Relaxed crystal structures

MnReO4 (P2/c), relaxed in r2SCAN+rVV10:
{"group": "P2/c", "cell": {"a": 4.674, "b": 5.606, "c": 5.048, "beta": 92.72}, "sites": [["Mn", "2f", 0.5, 0.6724, 0.25], ["Re", "2e", 0, 0.1702, 0.25], ["O", "4g", 0.2128, 0.1041, 0.9401], ["O", "4g", 0.2627, 0.3764, 0.393]]}

Mn3ReO6 (P21/c), relaxed in r2SCAN+rVV10:
{"group": "P2_1/n", "cell": {"a": 5.121, "b": 5.256, "c": 7.718, "beta": 89.14}, "sites": [["Mn", "4e", 0.9798, 0.0596, 0.2459], ["Mn", "2c", 0, 0.5, 0], ["Re", "2b", 0.5, 0, 0], ["O", "4e", 0.136, 0.4387, 0.2683], ["O", "4e", 0.6903, 0.304, 0.0788], ["O", "4e", 0.1863, 0.193, 0.9359]]}

Mn2ReO6 (P42/mnm), relaxed in r2SCAN+rVV10:
{"group": "P4_2/mnm", "cell": {"a": 4.498, "c": 9.168}, "sites": [["Mn", "4e", 0, 0, 0.3344], ["Re", "2a", 0, 0, 0], ["O", "4f", 0.2934, 0.2934, 0], ["O", "8j", 0.3019, 0.3019, 0.3389]]}

Ni3ReO6 (R3), relaxed in r2SCAN+rVV10:
{"group": "R3", "cell": {"a": 5.004, "c": 13.716}, "sites": [["Ni", "3a", 0, 0, 0.352], ["Ni", "3a", 0, 0, 0.6493], ["Ni", "3a", 0, 0, 0.8489], ["Re", "3a", 0, 0, 0.1542], ["O", "9b", 0.2978, -0.0056, 0.2464], ["O", "9b", 0.3339, 0.3121, 0.0836]]}

Mn3Re2Cl14 (C2), relaxed in r2SCAN+rVV10:
{"group": "C2", "cell": {"a": 6.079, "b": 24.917, "c": 5.699, "beta": 90.5}, "sites": [["Re", "2a", 0, 0, 0], ["Re", "2b", 0, 0.7093, 0.5], ["Mn", "2a", 0, 0.1457, 0], ["Mn", "2a", 0, 0.422, 0], ["Mn", "2a", 0, 0.8384, 0], ["Cl", "4c", 0.32, 0.9974, 0.2355], ["Cl", "4c", 0.3381, 0.141, 0.2686], ["Cl", "4c", 0.3206, 0.2756, 0.273], ["Cl", "4c", 0.3457, 0.4318, 0.2435], ["Cl", "4c", 0.3457, 0.5679, 0.2322], ["Cl", "4c", 0.3122, 0.7124, 0.2545], ["Cl", "4c", 0.3161, 0.8544, 0.2349]]}

MnReO2Cl4 (I4/m), relaxed in r2SCAN+rVV10:
{"group": "I4/m", "cell": {"a": 6.661, "c": 7.425}, "sites": [["Re", "2a", 0, 0, 0], ["Mn", "2b", 0, 0, 0.5], ["O", "4e", 0, 0, 0.2384], ["Cl", "8h", 0.3172, 0.1616, 0]]}

CrReO4 (C2/m), relaxed in r2SCAN+rVV10:
{"group": "C2/m", "cell": {"a": 9.215, "b": 5.654, "c": 4.679, "beta": 92.09}, "sites": [["Re", "4g", 0, 0.2775, 0], ["Cr", "4i", 0.2377, 0, 0.5078], ["O", "8j", 0.1441, 0.2609, 0.3023], ["O", "4i", 0.0958, 0, 0.8134], ["O", "4i", 0.38, 0, 0.2112]]}

Mn2ReCl7 (C2), relaxed in r2SCAN+rVV10:
{"group": "C2", "cell": {"a": 6.134, "b": 25.104, "c": 5.675, "beta": 90.05}, "sites": [["Re", "2a", 0, 0, 0], ["Re", "2b", 0, 0.7125, 0.5], ["Mn", "2a", 0, 0.1367, 0], ["Mn", "2a", 0, 0.2811, 0], ["Mn", "2a", 0, 0.435, 0], ["Mn", "2a", 0, 0.8569, 0], ["Cl", "4c", 0.3116, 0.9989, 0.247], ["Cl", "4c", 0.3422, 0.1463, 0.2623], ["Cl", "4c", 0.3344, 0.2836, 0.2641], ["Cl", "4c", 0.3379, 0.4296, 0.2483], ["Cl", "4c", 0.3374, 0.5673, 0.2354], ["Cl", "4c", 0.3258, 0.7122, 0.2557], ["Cl", "4c", 0.3358, 0.8554, 0.2364]]}

NiReCl6 (Fdd2), relaxed in r2SCAN+rVV10:
{"group": "Fdd2", "cell": {"a": 6.986, "b": 9.902, "c": 20.877}, "sites": [["Re", "8a", 0, 0, 0.7085], ["Ni", "8a", 0, 0, 0.5417], ["Cl", "16b", 0.2312, 0.0001, 0.626], ["Cl", "16b", -0.0065, 0.2413, 0.5368], ["Cl", "16b", -0.0038, 0.762, 0.7125]]}

Mn3O2Cl2 (R-3m), relaxed in r2SCAN+rVV10:
{"group": "R-3m", "cell": {"a": 3.321, "c": 32.651}, "sites": [["Mn", "3a", 0, 0, 0], ["Mn", "6c", 0, 0, 0.7388], ["O", "6c", 0, 0, 0.3693], ["Cl", "6c", 0, 0, 0.1194]]}
